Relaxed surfaces of SbTiVO6 (P-421m)

Miller indices refer to the conventional cell with roughly a = 4.6 Å, c = 9.1 Å. A slab's termination, or an adsorbate's site, needn't be the most stable one. Unless it was free, the lattice is the bulk crystal's, which may come from another functional.

A (110) slab with O2H added as an adsorbate (1 H, 74 O, 12 Sb, 12 Ti and 12 V atoms, net moment 1 μB), relaxed in r2SCAN+U with the first 36 atoms held:
111
Lattice="6.543 0 0 0 18.2783 0 0 0 23.8239" pbc="T T F"
O 4.886 2.301 6.223
O 4.922 5.267 6.21
O 4.914 8.354 6.177
O 4.92 11.44 6.223
O 4.886 14.406 6.21
O 4.896 17.493 6.177
Ti 4.866 0.763 7.21
Sb 1.591 2.256 7.175
V 4.917 3.836 7.224
Ti 4.946 9.902 7.211
Sb 1.68 11.395 7.175
V 4.893 12.975 7.225
O 2.894 0.536 7.292
O 0.33 0.577 7.319
O 2.898 4.063 7.294
O 0.423 6.818 7.291
O 2.892 6.856 7.338
O 0.374 9.672 7.289
O 2.937 9.718 7.322
O 0.372 13.209 7.286
O 0.374 15.998 7.342
O 2.842 15.956 7.285
O 0.325 3.944 7.373
Sb 4.918 6.856 7.411
O 2.944 13.078 7.383
Sb 4.89 15.994 7.41
V 1.634 5.278 7.58
Ti 1.662 8.342 7.59
V 1.632 14.419 7.58
Ti 1.604 17.482 7.59
O 4.864 2.304 8.663
O 4.915 5.367 8.713
O 4.932 8.357 8.731
O 4.964 11.444 8.664
O 4.897 14.507 8.714
O 4.869 17.495 8.73
O 1.642 2.222 9.267
O 1.627 11.367 9.283
O 1.63 5.361 9.414
O 1.632 8.405 9.422
O 1.639 14.487 9.423
O 1.639 17.527 9.426
O 6.199 0.777 10.64
Ti 4.913 8.355 10.644
O 3.623 9.913 10.64
Sb 4.917 11.464 10.644
O 3.606 0.784 10.673
Ti 1.63 0.956 10.65
Sb 4.907 2.325 10.662
V 1.637 3.762 10.662
O 3.588 3.803 10.665
O 6.228 3.802 10.657
V 4.91 5.338 10.66
Sb 1.641 6.871 10.671
O 3.598 6.933 10.669
O 6.226 6.935 10.681
O 6.205 9.906 10.673
Ti 1.643 10.113 10.664
V 1.64 12.917 10.713
O 3.593 12.932 10.665
O 6.229 12.942 10.671
V 4.902 14.479 10.654
Sb 1.622 15.981 10.701
O 3.582 16.061 10.673
O 6.21 16.073 10.657
Ti 4.892 17.486 10.656
O 1.648 5.356 11.917
O 1.653 8.414 11.912
O 1.63 17.567 11.895
O 1.624 2.219 12.043
O 1.619 14.51 11.99
O 1.649 11.33 12.057
O 4.903 5.358 12.607
O 4.884 8.367 12.621
O 4.9 11.394 12.646
O 4.911 14.503 12.583
O 4.912 17.513 12.589
O 4.95 2.307 12.664
V 1.64 5.289 13.75
Ti 1.618 8.367 13.747
Ti 1.642 17.501 13.721
O 0.248 13.007 13.798
O 3.032 13.039 13.826
O 2.949 3.94 13.948
Sb 4.902 6.825 13.918
V 1.68 14.473 13.938
Sb 4.922 15.985 13.876
O 0.365 0.546 14.026
O 2.931 0.59 14.012
O 0.376 4.075 14.036
O 2.859 6.823 14.046
O 0.385 6.866 13.985
O 0.34 9.701 14.033
O 2.927 9.701 14.049
V 4.943 12.882 14.031
O 0.403 16.011 13.958
O 2.906 16.004 13.952
Ti 4.931 0.746 14.115
Sb 1.677 2.266 14.143
V 4.895 3.813 14.1
Ti 4.899 9.825 14.072
Sb 1.654 11.459 14.181
O 4.923 2.294 15.104
O 4.895 5.256 15.119
O 4.905 8.343 15.148
O 4.914 11.516 15.078
O 4.954 14.356 15.07
O 4.913 17.472 15.134
O 1.551 14.35 15.715
H 6.249 14.403 16.105
O 0.545 14.378 16.649

A (110) slab with O2H added as an adsorbate (1 H, 74 O, 12 Sb, 12 Ti and 12 V atoms, net moment 1 μB), relaxed in r2SCAN+U with the first 36 atoms held:
111
Lattice="6.543 0 0 0 18.2783 0 0 0 23.8239" pbc="T T F"
O 4.886 2.301 6.223
O 4.922 5.267 6.21
O 4.914 8.354 6.177
O 4.92 11.44 6.223
O 4.886 14.406 6.21
O 4.896 17.493 6.177
Ti 4.866 0.763 7.21
Sb 1.591 2.256 7.175
V 4.917 3.836 7.224
Ti 4.946 9.902 7.211
Sb 1.68 11.395 7.175
V 4.893 12.975 7.225
O 2.894 0.536 7.292
O 0.33 0.577 7.319
O 2.898 4.063 7.294
O 0.423 6.818 7.291
O 2.892 6.856 7.338
O 0.374 9.672 7.289
O 2.937 9.718 7.322
O 0.372 13.209 7.286
O 0.374 15.998 7.342
O 2.842 15.956 7.285
O 0.325 3.944 7.373
Sb 4.918 6.856 7.411
O 2.944 13.078 7.383
Sb 4.89 15.994 7.41
V 1.634 5.278 7.58
Ti 1.662 8.342 7.59
V 1.632 14.419 7.58
Ti 1.604 17.482 7.59
O 4.864 2.304 8.663
O 4.915 5.367 8.713
O 4.932 8.357 8.731
O 4.964 11.444 8.664
O 4.897 14.507 8.714
O 4.869 17.495 8.73
O 1.637 2.242 9.266
O 1.62 11.368 9.277
O 1.622 5.346 9.402
O 1.626 8.388 9.412
O 1.63 14.497 9.423
O 1.626 17.522 9.423
O 6.199 0.783 10.646
Ti 1.63 0.951 10.648
Sb 4.906 2.307 10.646
V 1.633 3.773 10.644
O 3.616 3.841 10.629
O 6.193 3.842 10.626
O 3.608 6.867 10.604
O 6.2 6.872 10.629
O 3.617 9.901 10.614
Sb 4.921 11.464 10.645
O 3.582 16.069 10.643
O 3.601 0.8 10.656
V 4.902 5.328 10.67
Sb 1.632 6.863 10.656
Ti 4.902 8.388 10.665
O 6.204 9.887 10.65
Ti 1.638 10.113 10.656
V 1.646 12.93 10.726
O 3.596 12.926 10.65
O 6.227 12.948 10.679
V 4.898 14.48 10.65
Sb 1.621 15.972 10.721
O 6.205 16.082 10.683
Ti 4.881 17.461 10.67
O 1.645 5.34 11.89
O 1.651 8.397 11.876
O 1.673 17.591 11.873
O 1.614 2.242 12.015
O 1.634 11.323 12.033
O 1.67 14.511 12.001
O 4.89 5.4 12.482
O 4.942 2.339 12.632
O 4.854 8.306 12.56
O 4.899 11.354 12.622
O 4.831 14.522 12.59
O 4.827 17.516 12.607
V 1.622 5.302 13.726
Ti 1.602 8.392 13.729
Ti 1.611 17.51 13.703
O 2.987 13.038 13.79
O 0.258 13.075 13.764
O 0.35 16.069 13.756
O 2.939 3.933 13.893
O 0.361 6.844 13.938
Sb 4.887 6.88 13.931
V 4.828 12.95 13.887
Sb 4.863 15.978 13.931
O 0.34 0.575 13.989
O 2.913 0.626 14
O 0.354 4.086 13.992
O 2.843 6.795 14.006
O 0.309 9.676 13.971
O 2.895 9.676 14.014
V 1.568 14.498 14.042
Ti 4.905 0.729 14.104
Sb 1.659 2.278 14.146
V 4.876 3.783 14.057
Ti 4.866 9.933 14.136
O 2.829 16.042 14.071
Sb 1.567 11.487 14.161
O 4.873 5.258 15.031
O 4.911 2.319 15.08
O 4.9 11.443 15.077
O 4.994 14.43 15.123
O 4.886 8.346 15.167
O 4.915 17.511 15.152
O 1.853 13.875 15.743
H 6.444 14.42 15.813
O 0.834 14.844 15.936

A (110) slab with O2H added as an adsorbate (1 H, 74 O, 12 Sb, 12 Ti and 12 V atoms, net moment 1 μB), relaxed in r2SCAN+U with the first 36 atoms held:
111
Lattice="6.543 0 0 0 18.2783 0 0 0 23.8239" pbc="T T F"
O 4.886 2.301 6.223
O 4.922 5.267 6.21
O 4.914 8.354 6.177
O 4.92 11.44 6.223
O 4.886 14.406 6.21
O 4.896 17.493 6.177
Ti 4.866 0.763 7.21
Sb 1.591 2.256 7.175
V 4.917 3.836 7.224
Ti 4.946 9.902 7.211
Sb 1.68 11.395 7.175
V 4.893 12.975 7.225
O 2.894 0.536 7.292
O 0.33 0.577 7.319
O 2.898 4.063 7.294
O 0.423 6.818 7.291
O 2.892 6.856 7.338
O 0.374 9.672 7.289
O 2.937 9.718 7.322
O 0.372 13.209 7.286
O 0.374 15.998 7.342
O 2.842 15.956 7.285
O 0.325 3.944 7.373
Sb 4.918 6.856 7.411
O 2.944 13.078 7.383
Sb 4.89 15.994 7.41
V 1.634 5.278 7.58
Ti 1.662 8.342 7.59
V 1.632 14.419 7.58
Ti 1.604 17.482 7.59
O 4.864 2.304 8.663
O 4.915 5.367 8.713
O 4.932 8.357 8.731
O 4.964 11.444 8.664
O 4.897 14.507 8.714
O 4.869 17.495 8.73
O 1.641 2.218 9.264
O 1.626 11.394 9.283
O 1.628 5.356 9.409
O 1.631 8.399 9.412
O 1.639 14.484 9.411
O 1.637 17.517 9.42
O 6.197 0.766 10.636
O 3.592 6.918 10.648
O 3.612 9.909 10.608
O 6.216 9.9 10.641
Sb 4.919 11.423 10.635
O 3.63 12.964 10.637
O 6.191 12.975 10.643
O 3.601 16.016 10.625
O 6.188 16.027 10.616
O 3.608 0.775 10.665
Ti 1.63 0.964 10.655
Sb 4.907 2.329 10.659
V 1.637 3.763 10.657
O 3.586 3.801 10.66
O 6.229 3.801 10.653
V 4.908 5.336 10.665
Sb 1.638 6.869 10.666
O 6.227 6.92 10.663
Ti 4.909 8.329 10.67
Ti 1.641 10.106 10.658
V 1.64 12.935 10.703
V 4.901 14.452 10.665
Sb 1.62 15.978 10.69
Ti 4.89 17.504 10.668
O 1.649 5.354 11.91
O 1.65 8.418 11.89
O 1.639 17.563 11.866
O 1.623 2.222 12.034
O 1.648 11.348 12.019
O 1.618 14.503 11.955
O 4.903 14.568 12.467
O 4.901 5.369 12.612
O 4.877 8.346 12.585
O 4.908 11.345 12.602
O 4.9 17.482 12.576
O 4.95 2.306 12.65
V 1.636 5.308 13.742
Ti 1.61 8.388 13.738
O 0.255 13.043 13.727
Ti 1.64 17.519 13.703
O 3.022 13.072 13.761
O 2.947 3.944 13.929
Sb 4.898 6.858 13.922
V 4.928 12.893 13.871
V 1.666 14.482 13.944
O 0.399 16.043 13.891
O 2.9 16.02 13.935
Sb 4.919 16.015 13.942
O 0.363 0.563 13.99
O 2.935 0.608 13.982
O 0.376 4.083 14.03
O 2.85 6.819 14.036
O 0.381 6.865 13.974
O 0.342 9.709 13.999
O 2.91 9.703 14.011
Ti 4.929 0.793 14.106
V 4.894 3.853 14.098
Ti 4.891 9.889 14.128
Sb 1.68 2.286 14.155
Sb 1.644 11.477 14.168
O 4.922 2.317 15.099
O 4.889 5.269 15.121
O 4.889 11.45 15.053
O 4.967 14.437 15.059
O 4.914 17.534 15.144
O 4.898 8.342 15.164
O 1.458 14.323 15.691
H 6.132 14.289 16.008
O 0.439 14.145 16.577

A (110) slab with O2H added as an adsorbate (1 H, 74 O, 12 Sb, 12 Ti and 12 V atoms, net moment 1 μB), relaxed in r2SCAN+U with the first 36 atoms held:
111
Lattice="6.543 0 0 0 18.2783 0 0 0 23.8239" pbc="T T F"
O 4.886 2.301 6.223
O 4.922 5.267 6.21
O 4.914 8.354 6.177
O 4.92 11.44 6.223
O 4.886 14.406 6.21
O 4.896 17.493 6.177
Ti 4.866 0.763 7.21
Sb 1.591 2.256 7.175
V 4.917 3.836 7.224
Ti 4.946 9.902 7.211
Sb 1.68 11.395 7.175
V 4.893 12.975 7.225
O 2.894 0.536 7.292
O 0.33 0.577 7.319
O 2.898 4.063 7.294
O 0.423 6.818 7.291
O 2.892 6.856 7.338
O 0.374 9.672 7.289
O 2.937 9.718 7.322
O 0.372 13.209 7.286
O 0.374 15.998 7.342
O 2.842 15.956 7.285
O 0.325 3.944 7.373
Sb 4.918 6.856 7.411
O 2.944 13.078 7.383
Sb 4.89 15.994 7.41
V 1.634 5.278 7.58
Ti 1.662 8.342 7.59
V 1.632 14.419 7.58
Ti 1.604 17.482 7.59
O 4.864 2.304 8.663
O 4.915 5.367 8.713
O 4.932 8.357 8.731
O 4.964 11.444 8.664
O 4.897 14.507 8.714
O 4.869 17.495 8.73
O 1.634 2.219 9.261
O 1.62 11.398 9.285
O 1.623 5.356 9.41
O 1.627 8.399 9.413
O 1.63 14.489 9.412
O 1.626 17.51 9.42
O 6.193 0.761 10.646
Ti 1.628 0.959 10.649
O 3.587 6.917 10.644
O 3.609 9.911 10.608
O 6.212 9.898 10.642
Sb 4.921 11.425 10.635
O 3.629 12.958 10.622
O 3.601 16.014 10.601
O 6.184 16.025 10.64
O 3.605 0.78 10.65
Sb 4.905 2.327 10.658
V 1.634 3.761 10.655
O 3.582 3.799 10.657
O 6.225 3.8 10.656
V 4.903 5.335 10.664
Sb 1.633 6.867 10.666
O 6.221 6.92 10.668
Ti 4.903 8.328 10.67
Ti 1.638 10.104 10.651
V 1.646 12.945 10.712
O 6.188 12.982 10.651
V 4.894 14.451 10.659
Sb 1.619 15.971 10.704
Ti 4.879 17.502 10.664
O 1.644 5.352 11.91
O 1.648 8.415 11.89
O 1.675 17.571 11.858
O 1.617 2.219 12.031
O 1.635 11.342 12.016
O 1.67 14.492 11.969
O 4.839 14.563 12.465
O 4.884 5.367 12.613
O 4.86 8.344 12.586
O 4.905 11.352 12.604
O 4.821 17.482 12.573
O 4.935 2.304 12.651
V 1.621 5.305 13.742
Ti 1.603 8.383 13.737
O 0.241 13.083 13.725
O 3.008 13.06 13.745
O 0.349 16.046 13.716
Ti 1.61 17.518 13.692
O 2.93 3.936 13.933
Sb 4.886 6.856 13.922
V 4.85 12.901 13.872
Sb 4.867 16.008 13.927
O 0.336 0.556 13.976
O 2.91 0.61 13.992
O 0.358 4.086 14.026
O 2.837 6.815 14.04
O 0.368 6.862 13.974
O 0.32 9.696 13.989
O 2.893 9.699 14.019
V 1.574 14.495 14.018
O 2.833 16.021 14.031
Ti 4.902 0.789 14.102
Sb 1.658 2.283 14.149
V 4.877 3.85 14.097
Ti 4.87 9.888 14.13
Sb 1.588 11.474 14.136
O 4.907 2.311 15.098
O 4.872 5.265 15.121
O 4.893 11.453 15.051
O 4.991 14.438 15.061
O 4.914 17.52 15.136
O 4.884 8.341 15.166
O 1.85 13.859 15.712
H 6.454 14.42 15.783
O 0.84 14.838 15.913

A (110) slab (72 O, 12 Sb, 12 Ti and 12 V atoms), relaxed in r2SCAN+U with the first 36 atoms held:
108
Lattice="6.543 0 0 0 18.2783 0 0 0 23.8239" pbc="T T F"
O 4.886 2.301 6.223
O 4.922 5.267 6.21
O 4.914 8.354 6.177
O 4.92 11.44 6.223
O 4.886 14.406 6.21
O 4.896 17.493 6.177
Ti 4.866 0.763 7.21
Sb 1.591 2.256 7.175
V 4.917 3.836 7.224
Ti 4.946 9.902 7.211
Sb 1.68 11.395 7.175
V 4.893 12.975 7.225
O 2.894 0.536 7.292
O 0.33 0.577 7.319
O 2.898 4.063 7.294
O 0.423 6.818 7.291
O 2.892 6.856 7.338
O 0.374 9.672 7.289
O 2.937 9.718 7.322
O 0.372 13.209 7.286
O 0.374 15.998 7.342
O 2.842 15.956 7.285
O 0.325 3.944 7.373
Sb 4.918 6.856 7.411
O 2.944 13.078 7.383
Sb 4.89 15.994 7.41
V 1.634 5.278 7.58
Ti 1.662 8.342 7.59
V 1.632 14.419 7.58
Ti 1.604 17.482 7.59
O 4.864 2.304 8.663
O 4.915 5.367 8.713
O 4.932 8.357 8.731
O 4.964 11.444 8.664
O 4.897 14.507 8.714
O 4.869 17.495 8.73
O 1.639 2.216 9.272
O 1.624 11.382 9.273
O 1.625 5.354 9.409
O 1.628 8.398 9.412
O 1.641 14.484 9.401
O 1.638 17.54 9.417
O 6.195 0.765 10.646
O 3.588 6.916 10.644
O 3.608 9.911 10.612
O 6.215 9.901 10.647
O 3.628 12.964 10.639
O 6.195 12.975 10.65
Sb 1.625 16.002 10.649
O 3.6 16.02 10.622
O 6.195 16.026 10.616
O 3.606 0.771 10.678
Ti 1.629 0.972 10.671
Sb 4.904 2.33 10.661
V 1.634 3.765 10.659
O 3.583 3.801 10.66
O 6.226 3.802 10.654
V 4.906 5.338 10.666
Sb 1.635 6.869 10.664
O 6.224 6.919 10.663
Ti 4.905 8.33 10.672
Ti 1.638 10.102 10.668
Sb 4.918 11.424 10.651
V 1.643 12.913 10.658
V 4.903 14.452 10.68
Ti 4.893 17.506 10.682
O 1.646 5.355 11.91
O 1.65 8.419 11.888
O 1.633 14.497 11.886
O 1.628 17.543 11.878
O 1.618 2.227 12.044
O 1.639 11.366 12.012
O 4.901 14.568 12.481
O 4.895 5.373 12.613
O 4.869 8.345 12.579
O 4.896 11.36 12.62
O 4.904 17.46 12.592
O 4.946 2.31 12.651
V 1.631 5.309 13.743
Ti 1.607 8.391 13.738
V 1.634 14.487 13.733
Ti 1.636 17.51 13.722
O 0.265 13.068 13.823
O 2.987 13.069 13.837
O 2.942 3.945 13.932
Sb 4.894 6.866 13.922
O 0.357 0.564 13.999
O 2.925 0.606 13.982
O 0.372 4.084 14.032
O 2.845 6.821 14.036
O 0.378 6.868 13.972
O 0.336 9.709 13.989
O 2.902 9.711 14.014
V 4.91 12.936 13.958
O 0.392 16.026 13.999
O 2.88 16.03 14.004
Sb 4.905 16.012 13.996
Ti 4.926 0.796 14.113
V 4.887 3.858 14.097
Ti 4.886 9.912 14.129
Sb 1.673 2.286 14.168
Sb 1.632 11.478 14.189
O 4.915 2.322 15.101
O 4.885 5.274 15.121
O 4.899 11.44 15.091
O 4.906 14.429 15.089
O 4.893 8.351 15.159
O 4.901 17.555 15.169
